Relaxed crystal structures

SnSi (F-43m), relaxed in HSE06:
{"group": "F-43m", "cell": {"a": 6.012}, "sites": [["Sn", "4a", 0, 0, 0], ["Si", "4c", 0.25, 0.25, 0.25]]}
